Relaxed structures from a DFT study of S on Si's site next to interstitial H in Si (Fd-3m)

They can include metastable forms, forms that only their symmetry keeps from distorting, and reference structures, such as a clean host or a free molecule. Many lattices were held, and may come from another functional. Learned potentials proposed many of the starting structures, and made any amorphous part.

A supercell with the defect (1 H, 1 S and 215 Si atoms, charge +1), relaxed in r2SCAN:
217
Lattice="16.3327 0 0 0 0 16.3327 0 -16.3327 0" pbc="T T T"
Si 0.671 -15.662 0.652
Si 6.106 -15.66 0.695
Si 11.562 -15.654 0.677
Si 3.402 -12.931 0.661
Si 8.85 -12.928 0.679
Si 14.288 -12.925 0.677
Si 0.672 -10.227 0.695
Si 6.127 -10.205 0.68
Si 11.57 -10.207 0.68
Si 3.405 -7.483 0.679
Si 8.849 -7.483 0.685
Si 14.29 -7.49 0.681
Si 0.679 -4.771 0.677
Si 6.126 -4.762 0.68
Si 11.566 -4.767 0.681
Si 3.407 -2.045 0.677
Si 8.842 -2.042 0.681
Si 14.285 -2.048 0.675
Si 10.205 -14.292 2.039
Si 15.629 -14.329 2.018
Si 7.494 -11.564 2.036
Si 12.928 -11.573 2.041
Si 4.769 -8.839 2.035
Si 10.212 -8.847 2.041
Si 15.655 -8.85 2.044
Si 2.041 -6.127 2.039
Si 7.486 -6.12 2.041
Si 12.928 -6.13 2.04
Si 4.76 -3.405 2.041
Si 10.203 -3.405 2.04
Si 15.64 -3.418 2.03
Si 2.003 -0.704 2.018
Si 7.483 -0.678 2.044
Si 12.915 -0.692 2.03
Si 4.741 -14.269 2.054
Si 2.063 -11.591 2.054
Si 3.365 -15.686 3.366
Si 8.846 -15.652 3.403
Si 14.263 -15.662 3.395
Si 0.647 -12.968 3.366
Si 6.139 -12.933 3.394
Si 11.563 -12.93 3.401
Si 3.4 -10.193 3.394
Si 8.851 -10.201 3.405
Si 14.306 -10.227 3.396
Si 0.681 -7.487 3.403
Si 6.131 -7.482 3.405
Si 11.575 -7.493 3.405
Si 3.403 -4.77 3.401
Si 8.84 -4.757 3.405
Si 14.286 -4.771 3.402
Si 0.671 -2.07 3.395
Si 6.105 -2.027 3.396
Si 11.561 -2.046 3.402
S 1.956 -14.377 4.679
Si 4.828 -11.505 4.7
Si 15.628 -0.705 4.727
Si 7.493 -14.288 4.767
Si 12.917 -14.294 4.761
Si 10.208 -11.567 4.763
Si 15.666 -11.594 4.783
Si 12.943 -8.859 4.767
Si 2.045 -8.839 4.766
Si 7.525 -8.808 4.763
Si 4.766 -6.124 4.763
Si 10.222 -6.11 4.763
Si 15.65 -6.128 4.763
Si 2.038 -3.415 4.761
Si 7.474 -3.39 4.767
Si 12.932 -3.401 4.758
Si 4.739 -0.667 4.783
Si 10.205 -0.683 4.763
Si 0.645 -15.688 6.089
Si 6.138 -15.661 6.121
Si 11.562 -15.656 6.126
Si 8.852 -12.926 6.13
Si 14.273 -12.933 6.124
Si 0.671 -10.194 6.121
Si 6.168 -10.165 6.103
Si 11.568 -10.207 6.125
Si 3.406 -7.48 6.13
Si 8.871 -7.461 6.13
Si 14.289 -7.484 6.127
Si 0.677 -4.77 6.126
Si 6.125 -4.764 6.125
Si 11.577 -4.756 6.127
Si 3.4 -2.06 6.124
Si 8.849 -2.044 6.127
Si 14.286 -2.047 6.131
Si 3.834 -12.499 6.557
H 4.705 -11.628 7.437
Si 10.208 -14.292 7.488
Si 15.666 -14.271 7.462
Si 7.488 -11.57 7.484
Si 12.926 -11.564 7.491
Si 4.763 -8.845 7.484
Si 10.213 -8.843 7.489
Si 15.646 -8.84 7.49
Si 2.041 -6.124 7.488
Si 7.49 -6.12 7.489
Si 12.929 -6.122 7.486
Si 4.769 -3.407 7.491
Si 10.211 -3.403 7.486
Si 15.651 -3.406 7.482
Si 2.062 -0.667 7.462
Si 7.493 -0.686 7.49
Si 12.927 -0.682 7.482
Si 4.829 -14.355 7.55
Si 1.978 -11.504 7.551
Si 14.305 -15.66 8.829
Si 11.568 -12.931 8.848
Si 8.848 -10.21 8.846
Si 14.29 -10.206 8.85
Si 6.123 -7.484 8.846
Si 3.402 -4.764 8.848
Si 14.289 -4.763 8.849
Si 0.672 -2.028 8.829
Si 6.127 -2.042 8.85
Si 11.569 -2.044 8.849
Si 3.399 -15.66 8.862
Si 8.851 -15.652 8.854
Si 6.168 -12.95 8.889
Si 0.673 -12.934 8.862
Si 3.382 -10.164 8.89
Si 0.681 -7.482 8.853
Si 11.572 -7.485 8.851
Si 8.848 -4.761 8.851
Si 2.045 -14.288 10.216
Si 7.526 -14.291 10.246
Si 12.942 -14.288 10.197
Si 4.763 -11.569 10.208
Si 10.213 -11.566 10.211
Si 15.646 -11.565 10.215
Si 2.042 -8.807 10.246
Si 7.485 -8.848 10.206
Si 12.933 -8.843 10.212
Si 4.767 -6.12 10.211
Si 10.208 -6.125 10.209
Si 15.651 -6.121 10.207
Si 2.045 -3.39 10.197
Si 7.49 -3.399 10.212
Si 12.929 -3.404 10.207
Si 4.768 -0.686 10.215
Si 10.211 -0.682 10.207
Si 15.654 -0.678 10.205
Si 0.68 -15.652 11.569
Si 6.131 -15.651 11.573
Si 11.575 -15.652 11.563
Si 3.407 -12.925 11.574
Si 8.872 -12.925 11.595
Si 14.289 -12.928 11.572
Si 0.682 -10.202 11.573
Si 6.123 -10.209 11.571
Si 11.572 -10.205 11.571
Si 3.408 -7.46 11.595
Si 8.845 -7.487 11.568
Si 14.294 -7.484 11.572
Si 0.681 -4.758 11.563
Si 6.127 -4.761 11.571
Si 11.568 -4.765 11.57
Si 3.405 -2.044 11.572
Si 8.849 -2.038 11.572
Si 14.29 -2.043 11.566
Si 4.767 -14.291 12.929
Si 10.224 -14.291 12.945
Si 15.65 -14.292 12.927
Si 2.042 -11.566 12.929
Si 7.49 -11.565 12.934
Si 12.93 -11.568 12.933
Si 4.768 -8.842 12.934
Si 10.208 -8.845 12.929
Si 15.652 -8.848 12.933
Si 2.041 -6.109 12.945
Si 7.487 -6.125 12.93
Si 12.929 -6.126 12.929
Si 4.765 -3.403 12.933
Si 10.207 -3.403 12.929
Si 15.65 -3.405 12.925
Si 2.041 -0.682 12.927
Si 7.485 -0.681 12.933
Si 12.928 -0.682 12.925
Si 3.403 -15.654 14.285
Si 8.84 -15.651 14.298
Si 14.286 -15.654 14.284
Si 0.678 -12.929 14.285
Si 6.126 -12.93 14.29
Si 11.579 -12.929 14.301
Si 3.403 -10.206 14.29
Si 8.849 -10.205 14.294
Si 14.29 -10.207 14.293
Si 0.681 -7.493 14.298
Si 6.128 -7.484 14.294
Si 11.568 -7.486 14.291
Si 3.404 -4.754 14.301
Si 8.846 -4.764 14.291
Si 14.29 -4.767 14.289
Si 0.679 -2.046 14.284
Si 6.126 -2.043 14.293
Si 11.566 -2.043 14.289
Si 2.039 -14.293 15.64
Si 4.77 -11.562 15.646
Si 15.652 -11.573 15.649
Si 15.65 -6.13 15.65
Si 12.925 -3.407 15.648
Si 4.76 -0.681 15.649
Si 10.203 -0.682 15.65
Si 15.64 -0.692 15.636
Si 7.475 -14.287 15.664
Si 12.933 -14.297 15.655
Si 10.211 -11.568 15.651
Si 2.046 -8.858 15.664
Si 7.491 -8.842 15.655
Si 12.93 -8.848 15.651
Si 4.765 -6.122 15.651
Si 10.207 -6.125 15.651
Si 2.036 -3.399 15.655
Si 7.485 -3.403 15.651
